Relaxed structures: Fm-3m Ag(100) on P4/mmm TiAl(110)

10 cells of Ag(100) on 5 of TiAl(110), with [021] along [2-21]; the film is strained by −0.5% and −2.8% in the plane and +2.3% along its normal. The learned potential PET-MAD placed the film on the substrate, for up to three pairs of terminations. DFT then relaxed up to 6 Å on each side of the interface, with the rest of the substrate held and the rest of the film rigid, and the same atoms of each slab alone.

The interface (Ag60Al30Ti30), relaxed in r2SCAN+rVV10:
120
Lattice="-7.9371 4.0613 0 -3.9686 -8.1226 0 0 0 35.84" pbc="T T F"
Al -3.971 -6.095 6.632
Ti -9.925 -4.062 6.631
Ti -5.957 -4.062 6.631
Ti -1.988 -4.062 6.631
Al -7.94 -2.033 6.632
Al -3.971 -2.033 6.632
Ti -5.957 -0.001 6.631
Ti -1.988 0 6.631
Al -7.94 2.028 6.632
Al -3.971 2.028 6.632
Al -5.953 -6.093 8.564
Ti -7.936 -4.063 8.601
Ti -3.968 -4.063 8.601
Al -9.922 -2.032 8.564
Al -5.953 -2.032 8.564
Al -1.984 -2.032 8.564
Ti -7.936 -0.002 8.601
Ti -3.968 -0.002 8.601
Al -5.953 2.029 8.564
Ti -7.936 4.059 8.601
Al -3.97 -6.093 10.565
Ti -9.922 -4.062 10.569
Ti -5.953 -4.062 10.569
Ti -1.985 -4.062 10.569
Al -7.938 -2.032 10.565
Al -3.97 -2.032 10.565
Ti -5.953 0 10.569
Ti -1.985 0 10.569
Al -7.938 2.029 10.565
Al -3.97 2.03 10.565
Al -5.952 -6.093 12.533
Ti -3.964 -4.054 12.513
Ti -7.935 -4.048 12.505
Al -9.921 -2.022 12.539
Al -5.954 -2.029 12.537
Al -1.986 -2.038 12.539
Ti -7.942 -0.003 12.513
Ti -3.972 -0.013 12.507
Ti -0.001 -0.001 12.504
Al -5.955 2.032 12.533
Al -7.939 -6.089 14.493
Al -3.95 -6.093 14.508
Ti -5.952 -4.057 14.466
Ti -1.984 -4.057 14.527
Ti -9.91 -4.048 14.471
Ti -5.956 0.002 14.47
Ti -1.996 -0.015 14.472
Al -7.956 2.035 14.519
Al -7.939 -2.032 14.565
Al -3.966 -2.026 14.569
Al -5.924 -6.117 16.334
Al -5.985 2.059 16.349
Al -5.95 -2.024 16.42
Ti -3.968 -8.111 16.462
Ti -7.906 -4.13 16.517
Ti -4.042 -4.099 16.502
Al -9.906 -2.02 16.488
Al -1.999 -2.039 16.51
Ti -7.87 0.032 16.506
Ti -3.991 0.077 16.51
Ag -3.78 -6.379 18.617
Ag -8.082 2.409 18.633
Ag -6.088 -3.399 18.703
Ag -5.792 -0.539 18.686
Ag -6.565 -6.214 18.778
Ag -8.974 -3.01 18.827
Ag -2.872 -0.916 18.835
Ag -5.297 2.283 18.779
Ag -3.265 -3.62 19.012
Ag -8.608 -0.306 19.048
Ag -10.543 -4.25 20.84
Ag -1.318 0.315 20.849
Ag -4.968 -4.958 20.913
Ag -7.741 -4.604 20.899
Ag -4.122 0.669 20.896
Ag -6.893 1.024 20.927
Ag -1.708 -2.523 21.049
Ag -4.548 -2.109 20.963
Ag -7.317 -1.823 20.973
Ag -10.167 -1.413 21.044
Ag -6.531 -6.214 23.016
Ag -5.331 2.282 23.018
Ag -3.781 -6.652 23.056
Ag -3.364 -3.779 23.071
Ag -6.142 -3.391 23.056
Ag -8.933 -3.024 23.051
Ag -2.933 -0.909 23.053
Ag -5.721 -0.543 23.059
Ag -8.504 -0.155 23.073
Ag -8.083 2.721 23.057
Ag -4.94 -5.012 25.175
Ag -7.718 -4.606 25.175
Ag -10.496 -4.2 25.175
Ag -1.765 -2.575 25.175
Ag -4.543 -2.169 25.175
Ag -7.321 -1.763 25.175
Ag -10.099 -1.357 25.175
Ag -1.369 0.267 25.175
Ag -4.146 0.673 25.175
Ag -6.925 1.08 25.175
Ag -3.755 -6.639 27.269
Ag -6.533 -6.233 27.269
Ag -3.358 -3.796 27.269
Ag -6.136 -3.39 27.269
Ag -8.914 -2.984 27.269
Ag -2.961 -0.953 27.269
Ag -5.739 -0.547 27.269
Ag -8.517 -0.141 27.269
Ag -5.342 2.296 27.269
Ag -8.12 2.702 27.269
Ag -4.946 -5.013 29.326
Ag -7.724 -4.607 29.326
Ag -10.502 -4.201 29.326
Ag -1.771 -2.576 29.326
Ag -4.549 -2.17 29.326
Ag -7.327 -1.764 29.326
Ag -10.105 -1.358 29.326
Ag -1.375 0.267 29.326
Ag -4.152 0.673 29.326
Ag -6.93 1.079 29.326

The strained slab of Fm-3m Ag(100) alone (Ag60), relaxed in r2SCAN+rVV10:
60
Lattice="-7.9371 4.0613 0 -3.9686 -8.1226 0 0 0 24" pbc="T T F"
Ag -3.749 -6.631 6.759
Ag -6.527 -6.225 6.759
Ag -3.352 -3.788 6.759
Ag -6.13 -3.382 6.759
Ag -8.908 -2.976 6.759
Ag -2.955 -0.945 6.759
Ag -5.733 -0.539 6.759
Ag -8.511 -0.133 6.759
Ag -5.337 2.304 6.759
Ag -8.114 2.71 6.759
Ag -4.939 -5.007 8.816
Ag -7.717 -4.601 8.816
Ag -10.495 -4.195 8.816
Ag -1.764 -2.57 8.816
Ag -4.542 -2.164 8.816
Ag -7.32 -1.758 8.816
Ag -10.098 -1.352 8.816
Ag -1.367 0.273 8.816
Ag -4.146 0.679 8.816
Ag -6.923 1.085 8.816
Ag -3.748 -6.631 10.927
Ag -6.526 -6.225 10.927
Ag -3.351 -3.789 10.927
Ag -6.129 -3.382 10.927
Ag -8.907 -2.976 10.927
Ag -2.954 -0.946 10.927
Ag -5.732 -0.539 10.927
Ag -8.51 -0.133 10.927
Ag -5.336 2.303 10.927
Ag -8.114 2.709 10.927
Ag -4.938 -5.007 13.045
Ag -7.716 -4.601 13.045
Ag -10.494 -4.195 13.045
Ag -1.763 -2.57 13.045
Ag -4.541 -2.164 13.045
Ag -7.319 -1.758 13.045
Ag -10.097 -1.352 13.045
Ag -1.366 0.273 13.045
Ag -4.144 0.679 13.045
Ag -6.922 1.085 13.045
Ag -3.753 -6.634 15.138
Ag -6.531 -6.228 15.138
Ag -3.356 -3.791 15.138
Ag -6.134 -3.385 15.138
Ag -8.912 -2.978 15.138
Ag -2.959 -0.948 15.138
Ag -5.737 -0.542 15.138
Ag -8.515 -0.136 15.138
Ag -5.34 2.301 15.138
Ag -8.118 2.707 15.138
Ag -4.944 -5.008 17.196
Ag -7.722 -4.602 17.196
Ag -10.5 -4.195 17.196
Ag -1.769 -2.571 17.196
Ag -4.547 -2.165 17.196
Ag -7.325 -1.759 17.196
Ag -10.103 -1.353 17.196
Ag -1.372 0.272 17.196
Ag -4.15 0.678 17.196
Ag -6.928 1.084 17.196
